Relaxed crystal structures

BaPrCuFeO5 (P4mm), relaxed in r2SCAN+U:
{"group": "P4mm", "cell": {"a": 3.926, "c": 7.852}, "sites": [["Ba", "1a", 0, 0, 0], ["Pr", "1a", 0, 0, 0.4723], ["Cu", "1b", 0.5, 0.5, 0.2501], ["Fe", "1b", 0.5, 0.5, 0.7269], ["O", "1b", 0.5, 0.5, 0.9614], ["O", "2c", 0.5, 0, 0.274], ["O", "2c", 0.5, 0, 0.6657]]}

Cu2FeO2(BO3) (P21/c), relaxed in r2SCAN+U:
{"group": "P2_1/a", "cell": {"a": 9.646, "b": 12.056, "c": 3.074, "beta": 97.75}, "sites": [["Cu", "2a", 0, 0, 0], ["Cu", "2d", 0, 0.5, 0.5], ["Cu", "4e", -0.014, 0.2784, 0.0726], ["Fe", "4e", 0.23, 0.1199, 0.5793], ["B", "4e", 0.2624, 0.3689, 0.5504], ["O", "4e", 0.8429, 0.0373, 0.5386], ["O", "4e", 0.3669, 0.0903, 0.1303], ["O", "4e", 0.324, 0.2691, 0.6652], ["O", "4e", 0.0944, 0.1466, 0.0273], ["O", "4e", 0.12, 0.3726, 0.4432]]}

Pb2Fe2Si2O9 (Pbcn), relaxed in r2SCAN+U:
{"group": "Pbcn", "cell": {"a": 7.011, "b": 11.048, "c": 10.079}, "sites": [["Pb", "8d", 0.944, 0.3004, 0.549], ["Fe", "4a", 0, 0, 0], ["Fe", "4c", 0, 0.1526, 0.25], ["Si", "8d", 0.7145, 0.9136, 0.2509], ["O", "8d", 0.841, 0.01, 0.3334], ["O", "8d", 0.8018, 0.8912, 0.1029], ["O", "8d", 0.6883, 0.7822, 0.3239], ["O", "4c", 0.5, 0.9753, 0.25], ["O", "8d", 0.1111, 0.1478, 0.4267]]}

Na4Fe3Ge3O12(O3) (P-4), relaxed in r2SCAN+U:
{"group": "P-4", "cell": {"a": 9.22, "c": 9.223}, "sites": [["Na", "4h", 0.6813, 0.1813, 0.9252], ["Na", "4h", 0.6584, 0.8414, 0.5824], ["Fe", "1c", 0.5, 0.5, 0], ["Fe", "1d", 0.5, 0.5, 0.5], ["Fe", "4h", 0.7502, 0.0005, 0.2535], ["Ge", "1a", 0, 0, 0], ["Ge", "1b", 0, 0, 0.5], ["Ge", "4h", 0.7501, 0.5029, 0.7481], ["O", "4h", 0.6383, 0.1467, 0.1676], ["O", "4h", 0.6318, 0.8558, 0.3344], ["O", "4h", 0.9213, 0.1385, 0.8969], ["O", "4h", 0.913, 0.8669, 0.6044], ["O", "4h", 0.6492, 0.4216, 0.887], ["O", "4h", 0.6435, 0.5872, 0.6154], ["O", "4h", 0.5863, 0.0863, 0.707], ["O", "2g", 0, 0.5, 0.2122]]}

Ba2Fe2SiO7 (Cmm2), relaxed in r2SCAN+U:
{"group": "Cmm2", "cell": {"a": 11.696, "b": 11.644, "c": 5.57}, "sites": [["Ba", "4d", 0.3395, 0, 0.51], ["Ba", "4e", 0, 0.1649, 0.4955], ["Fe", "4c", 0.25, 0.25, 1.0149], ["Fe", "4e", 0, 0.3567, 0.0372], ["Si", "4d", 0.136, 0, 0.9726], ["O", "2a", 0, 0, 0.8738], ["O", "4d", 0.1389, 0, 0.2591], ["O", "8f", 0.1935, 0.1137, 0.8438], ["O", "2b", 0, 0.5, 0.175], ["O", "4e", 0, 0.359, 0.7101], ["O", "8f", 0.1277, 0.2937, 0.199]]}

Ba8Fe7GaSi4O28 (P2), relaxed in r2SCAN+U:
{"group": "P2", "cell": {"a": 16.575, "b": 5.576, "c": 8.224, "beta": 90.02}, "sites": [["Ba", "2e", 0.1622, 0.5083, 0.1552], ["Ba", "2e", 0.0795, 0.493, 0.6616], ["Ba", "2e", 0.3274, 0.51, 0.8323], ["Ba", "2e", 0.4172, 0.5014, 0.336], ["Fe", "1a", 0, 0.0062, 0], ["Fe", "2e", 0.0745, 0.9691, 0.3586], ["Fe", "2e", 0.257, 0.0027, 0.4971], ["Fe", "2e", 0.1827, 0.0327, 0.8552], ["Ga", "1c", 0.5, 0.0056, 0], ["Si", "2e", 0.3272, 0.0438, 0.1329], ["Si", "2e", 0.4353, 0.9718, 0.6406], ["O", "1b", 0, 0.827, 0.5], ["O", "2e", 0.0737, 0.2949, 0.3607], ["O", "2e", 0.0425, 0.8158, 0.1652], ["O", "2e", 0.1752, 0.8194, 0.4157], ["O", "2e", 0.1872, 0.7082, 0.8532], ["O", "2e", 0.0881, 0.1862, 0.9198], ["O", "2e", 0.2218, 0.1929, 0.6665], ["O", "2e", 0.2592, 0.1554, 0.0125], ["O", "2e", 0.3352, 0.7576, 0.1284], ["O", "2e", 0.3085, 0.1589, 0.3136], ["O", "2e", 0.4129, 0.1802, 0.0741], ["O", "1d", 0.5, 0.8705, 0.5], ["O", "2e", 0.435, 0.2578, 0.644], ["O", "2e", 0.4653, 0.8427, 0.8126], ["O", "2e", 0.352, 0.8354, 0.5873]]}

Ba6Fe4Ga2Si3O21 (P2), relaxed in r2SCAN+U:
{"group": "P2", "cell": {"a": 24.648, "b": 5.608, "c": 8.226, "beta": 89.74}, "sites": [["Ba", "2e", 0.0535, 0.4832, 0.6622], ["Ba", "2e", 0.1065, 0.4955, 0.1544], ["Ba", "2e", 0.2194, 0.51, 0.8349], ["Ba", "2e", 0.2742, 0.5012, 0.3489], ["Ba", "2e", 0.3852, 0.493, 0.668], ["Ba", "2e", 0.4451, 0.5035, 0.163], ["Fe", "2e", 0.0485, 0.959, 0.3564], ["Fe", "2e", 0.1228, 0.0239, 0.8586], ["Fe", "2e", 0.17, -0.0136, 0.4957], ["Fe", "2e", 0.2902, 0.9697, 0.645], ["Ga", "1a", 0, -0.0063, 0], ["Ga", "2e", 0.3372, 0.9906, 0.0038], ["Ga", "1d", 0.5, 1.0015, 0.5], ["Si", "2e", 0.2212, 0.0377, 0.1353], ["Si", "2e", 0.3852, 0.9615, 0.3627], ["Si", "2e", 0.4555, 0.0303, 0.8626], ["O", "1b", 0, 0.8209, 0.5], ["O", "2e", 0.0476, 0.2836, 0.3602], ["O", "2e", 0.0262, 0.8025, 0.1632], ["O", "2e", 0.1155, 0.8065, 0.4099], ["O", "2e", 0.1246, 0.7018, 0.8576], ["O", "2e", 0.0584, 0.177, 0.9262], ["O", "2e", 0.1476, 0.1786, 0.667], ["O", "2e", 0.1775, 0.1467, 0.0082], ["O", "2e", 0.2272, 0.7535, 0.1303], ["O", "2e", 0.2058, 0.1509, 0.3138], ["O", "2e", 0.2812, 0.1695, 0.0867], ["O", "2e", 0.2934, 0.2919, 0.6452], ["O", "2e", 0.2296, 0.8044, 0.5762], ["O", "2e", 0.3179, 0.8051, 0.8339], ["O", "2e", 0.3414, 0.8458, 0.4865], ["O", "2e", 0.3902, 0.2461, 0.3667], ["O", "2e", 0.3717, 0.8467, 0.182], ["O", "2e", 0.4433, 0.8271, 0.4168], ["O", "2e", 0.4559, 0.7461, 0.8597], ["O", "2e", 0.4743, 0.1588, 0.6886], ["O", "2e", 0.3992, 0.1635, 0.9206], ["O", "1c", 0.5, 0.133, 0]]}

Ba2Fe2GeO7 (P21), relaxed in r2SCAN+U:
{"group": "P2_1", "cell": {"a": 8.374, "b": 8.371, "c": 5.603, "beta": 90.29}, "sites": [["Ba", "2a", 0.9052, 0.337, 0.5021], ["Ba", "2a", 0.5798, 0.6615, 0.5144], ["Fe", "2a", 0.2475, 0.5021, 0.0006], ["Fe", "2a", 0.6062, 0.359, 0.0267], ["Ge", "2a", 0.8903, 0.6433, 0.0379], ["O", "2a", 0.6126, 0.3607, 0.7033], ["O", "2a", 0.8929, 0.6417, 0.7307], ["O", "2a", 0.6773, 0.1711, 0.1823], ["O", "2a", 0.4142, 0.4178, 0.1786], ["O", "2a", 0.0703, 0.5825, 0.1828], ["O", "2a", 0.8437, 0.8282, 0.177], ["O", "2a", 0.7487, 0.5129, 0.1634]]}

Ba5SrFe4Ga2Si3O21 (P2), relaxed in r2SCAN+U:
{"group": "P2", "cell": {"a": 24.641, "b": 5.524, "c": 8.196, "beta": 89.28}, "sites": [["Ba", "2e", 0.0522, 0.489, 0.6644], ["Ba", "2e", 0.1129, 0.4988, 0.1689], ["Ba", "2e", 0.2213, 0.5015, 0.8403], ["Ba", "2e", 0.2777, 0.4832, 0.3425], ["Ba", "2e", 0.3878, 0.4912, 0.6644], ["Sr", "2e", 0.4463, 0.5037, 0.1595], ["Fe", "2e", 0.0494, 0.9598, 0.3583], ["Si", "2e", 0.12, 0.0291, 0.8664], ["Fe", "2e", 0.1684, -0.0154, 0.5103], ["Fe", "2e", 0.2919, 0.9648, 0.6444], ["Ga", "1a", 0, -0.0307, 0], ["Ga", "2e", 0.3391, 0.9896, 0.0022], ["Ga", "1d", 0.5, 0.9899, 0.5], ["Fe", "2e", 0.2165, 0.0198, 0.1442], ["Si", "2e", 0.3878, 0.9522, 0.3532], ["Si", "2e", 0.457, 0.0295, 0.8643], ["O", "1b", 0, 0.8228, 0.5], ["O", "2e", 0.0476, 0.2879, 0.3622], ["O", "2e", 0.0275, 0.793, 0.1661], ["O", "2e", 0.114, 0.8002, 0.4241], ["O", "2e", 0.1218, 0.7398, 0.8604], ["O", "2e", 0.0605, 0.1476, 0.9192], ["O", "2e", 0.1388, 0.1612, 0.6936], ["O", "2e", 0.1642, 0.1406, -0.0036], ["O", "2e", 0.2192, 0.6935, 0.1369], ["O", "2e", 0.1969, 0.1749, 0.3399], ["O", "2e", 0.2846, 0.1743, 0.0828], ["O", "2e", 0.2947, 0.2918, 0.6469], ["O", "2e", 0.2288, 0.8074, 0.5854], ["O", "2e", 0.3195, 0.7978, 0.8322], ["O", "2e", 0.3421, 0.8488, 0.4789], ["O", "2e", 0.3951, 0.2405, 0.3511], ["O", "2e", 0.3749, 0.8268, 0.1745], ["O", "2e", 0.4445, 0.8082, 0.4123], ["O", "2e", 0.4593, 0.7401, 0.867], ["O", "2e", 0.4749, 0.154, 0.687], ["O", "2e", 0.4006, 0.1648, 0.9198], ["O", "1c", 0.5, 0.1505, 0]]}

Ba8Fe7GaSi4O28 (P1), relaxed in r2SCAN+U:
{"group": "P1", "cell": {"a": 8.267, "b": 8.265, "c": 11.089, "alpha": 90.08, "beta": 90.08, "gamma": 90.01}, "sites": [["Ba", "1a", 0.905, 0.337, 0.251], ["Ba", "1a", 0.9056, 0.3381, 0.7506], ["Ba", "1a", 0.0879, 0.8367, 0.2501], ["Ba", "1a", 0.0879, 0.8372, 0.7504], ["Ba", "1a", 0.5792, 0.6612, 0.2564], ["Ba", "1a", 0.5784, 0.6608, 0.7573], ["Ba", "1a", 0.4116, 0.163, 0.2429], ["Ba", "1a", 0.413, 0.1618, 0.7428], ["Ga", "1a", 0.2398, 0.5009, 0.0005], ["Fe", "1a", 0.2399, 0.5006, 0.5004], ["Fe", "1a", 0.7542, 0.0004, 0], ["Fe", "1a", 0.7532, 0.0004, 0.5], ["Fe", "1a", 0.6035, 0.361, 0.0141], ["Fe", "1a", 0.6048, 0.3601, 0.5139], ["Fe", "1a", 0.3885, 0.8601, 0.4864], ["Fe", "1a", 0.3868, 0.8593, 0.9865], ["Si", "1a", 0.8888, 0.64, 0.0204], ["Si", "1a", 0.8865, 0.6417, 0.5218], ["Si", "1a", 0.1067, 0.1417, 0.4787], ["Si", "1a", 0.1077, 0.1444, 0.9798], ["O", "1a", 0.6096, 0.3595, 0.3508], ["O", "1a", 0.609, 0.3594, 0.8512], ["O", "1a", 0.382, 0.8589, 0.1493], ["O", "1a", 0.3832, 0.8597, 0.6495], ["O", "1a", 0.8924, 0.6419, 0.3774], ["O", "1a", 0.8928, 0.6402, 0.876], ["O", "1a", 0.1016, 0.1434, 0.1241], ["O", "1a", 0.1012, 0.1428, 0.6231], ["O", "1a", 0.6751, 0.1703, 0.0928], ["O", "1a", 0.6761, 0.1704, 0.5933], ["O", "1a", 0.3169, 0.6702, 0.407], ["O", "1a", 0.3129, 0.6679, 0.9058], ["O", "1a", 0.4081, 0.425, 0.0925], ["O", "1a", 0.4113, 0.4228, 0.5912], ["O", "1a", 0.582, 0.9223, 0.409], ["O", "1a", 0.5821, 0.9206, 0.9106], ["O", "1a", 0.0611, 0.5829, 0.0852], ["O", "1a", 0.0575, 0.5855, 0.5877], ["O", "1a", 0.9356, 0.0852, 0.4129], ["O", "1a", 0.9366, 0.0886, 0.9137], ["O", "1a", 0.8447, 0.8166, 0.0824], ["O", "1a", 0.8406, 0.8175, 0.5842], ["O", "1a", 0.1526, 0.3173, 0.4162], ["O", "1a", 0.1537, 0.3216, 0.9187], ["O", "1a", 0.7538, 0.5162, 0.0765], ["O", "1a", 0.7519, 0.5166, 0.5769], ["O", "1a", 0.2412, 0.0165, 0.4236], ["O", "1a", 0.2421, 0.0193, 0.9241]]}

Ba8Fe7GaSi4O28 (P1), relaxed in r2SCAN+U:
{"group": "P1", "cell": {"a": 8.556, "b": 10.953, "c": 8.586, "alpha": 90.24, "beta": 111.96, "gamma": 90.78}, "sites": [["Ba", "1a", 0.226, 0.044, 0.975], ["Ba", "1a", 0.7899, 0.9651, 0.0295], ["Ba", "1a", 0.7249, 0.5437, 0.974], ["Ba", "1a", 0.2904, 0.4656, 0.0299], ["Ba", "1a", 0.781, 0.0465, 0.5233], ["Ba", "1a", 0.2332, 0.963, 0.4803], ["Ba", "1a", 0.2795, 0.5461, 0.5217], ["Ba", "1a", 0.7342, 0.4624, 0.4811], ["Ga", "1a", 0.0008, 0.2628, 0.2505], ["Fe", "1a", 0.0151, 0.7458, 0.7538], ["Fe", "1a", 0.4993, 0.7633, 0.2499], ["Fe", "1a", 0.5152, 0.246, 0.7546], ["Fe", "1a", 0.1286, 0.2793, 0.6407], ["Fe", "1a", 0.8852, 0.7298, 0.3634], ["Fe", "1a", 0.6286, 0.7791, 0.6401], ["Fe", "1a", 0.3867, 0.2298, 0.3638], ["Si", "1a", 0.9014, 0.2866, 0.8731], ["Si", "1a", 0.1135, 0.721, 0.1325], ["Si", "1a", 0.4008, 0.7881, 0.8708], ["Si", "1a", 0.6165, 0.2221, 0.134], ["O", "1a", 0.1159, 0.1143, 0.6447], ["O", "1a", 0.8984, 0.8951, 0.3592], ["O", "1a", 0.6155, 0.6138, 0.6443], ["O", "1a", 0.3987, 0.3949, 0.359], ["O", "1a", 0.3435, 0.3534, 0.738], ["O", "1a", 0.6706, 0.6557, 0.2661], ["O", "1a", 0.8434, 0.853, 0.7376], ["O", "1a", 0.1693, 0.1558, 0.2651], ["O", "1a", 0.0314, 0.3605, 0.4326], ["O", "1a", 0.9824, 0.6481, 0.5681], ["O", "1a", 0.5317, 0.861, 0.4355], ["O", "1a", 0.4825, 0.1485, 0.5689], ["O", "1a", 1.0156, 0.3468, 0.7758], ["O", "1a", -0.0001, 0.6621, 0.231], ["O", "1a", 0.5141, 0.8474, 0.7723], ["O", "1a", 0.5066, 0.1618, 0.2357], ["O", "1a", 0.9032, 0.1403, 0.8769], ["O", "1a", 0.1112, 0.8673, 0.1254], ["O", "1a", 0.4034, 0.6418, 0.8778], ["O", "1a", 0.6115, 0.3683, 0.1267], ["O", "1a", 0.7116, 0.3409, 0.7756], ["O", "1a", 0.3039, 0.6677, 0.2302], ["O", "1a", 0.2103, 0.8415, 0.7736], ["O", "1a", 0.8087, 0.1701, 0.2284], ["O", "1a", 0.9731, 0.3533, 0.0599], ["O", "1a", 0.0409, 0.6521, 0.9477], ["O", "1a", 0.4735, 0.8567, 0.0559], ["O", "1a", 0.5416, 0.1531, 0.9493]]}
